Relaxed structures: P63mc CdSe(10-10) on Pnnm OsSb2(101)

3 cells of CdSe(10-10) on 2 of OsSb2(101), with [0001] along [10-1]; the film is strained by +3.2% and −4.0% in the plane and +0.2% along its normal. The learned potential PET-MAD placed the film on the substrate, for up to three pairs of terminations. DFT then relaxed up to 6 Å on each side of the interface, with the rest of the substrate held and the rest of the film rigid, and the same atoms of each slab alone.

The strained slab of P63mc CdSe(10-10) alone (36 Cd and 36 Se atoms), relaxed in r2SCAN+rVV10:
72
Lattice="0 6.7681 0 -13.4062 0 0 0 0 33.6" pbc="T T F"
Se -11.848 0.21 6.628
Se -7.377 0.209 6.627
Se -2.91 0.209 6.626
Cd -11.843 2.597 7.439
Cd -7.373 2.596 7.438
Cd -2.906 2.597 7.439
Cd -9.612 6.472 7.946
Cd -5.144 6.472 7.946
Cd -0.675 6.471 7.945
Se -9.609 3.779 8.072
Se -5.142 3.779 8.072
Se -0.672 3.777 8.073
Se -9.614 0.384 10.546
Se -5.145 0.385 10.546
Se -0.676 0.383 10.545
Cd -9.611 3.018 10.613
Cd -5.143 3.019 10.613
Cd -0.674 3.018 10.613
Se -11.847 3.813 11.768
Se -7.378 3.813 11.768
Se -2.909 3.813 11.768
Cd -11.848 6.449 11.789
Cd -7.38 6.449 11.789
Cd -2.911 6.449 11.789
Se -11.848 0.428 14.325
Se -7.379 0.428 14.325
Se -2.91 0.428 14.325
Cd -11.847 3.064 14.303
Cd -7.378 3.064 14.303
Cd -2.91 3.064 14.303
Se -9.612 3.813 15.522
Se -5.144 3.813 15.522
Se -0.675 3.813 15.522
Cd -9.614 6.449 15.544
Cd -5.145 6.449 15.544
Cd -0.677 6.449 15.544
Se -9.614 0.428 18.079
Se -5.145 0.428 18.079
Se -0.676 0.428 18.079
Cd -9.613 3.064 18.058
Cd -5.144 3.064 18.058
Cd -0.675 3.064 18.058
Se -11.847 3.813 19.277
Se -7.378 3.813 19.277
Se -2.909 3.813 19.277
Cd -11.848 6.449 19.298
Cd -7.38 6.449 19.298
Cd -2.911 6.449 19.298
Se -11.848 0.428 21.834
Se -7.379 0.428 21.834
Se -2.91 0.428 21.834
Cd -11.847 3.064 21.812
Cd -7.378 3.064 21.812
Cd -2.91 3.064 21.812
Cd -9.613 6.403 22.989
Cd -5.144 6.403 22.989
Cd -0.675 6.403 22.989
Se -9.613 3.768 23.058
Se -5.144 3.768 23.058
Se -0.676 3.768 23.058
Se -9.611 0.391 25.529
Se -5.142 0.391 25.529
Se -0.673 0.391 25.529
Cd -9.613 3.084 25.653
Cd -5.144 3.084 25.653
Cd -0.676 3.084 25.653
Cd -11.844 5.971 26.163
Cd -7.375 5.971 26.163
Cd -2.906 5.971 26.163
Se -11.848 3.582 26.974
Se -7.379 3.582 26.974
Se -2.91 3.582 26.974
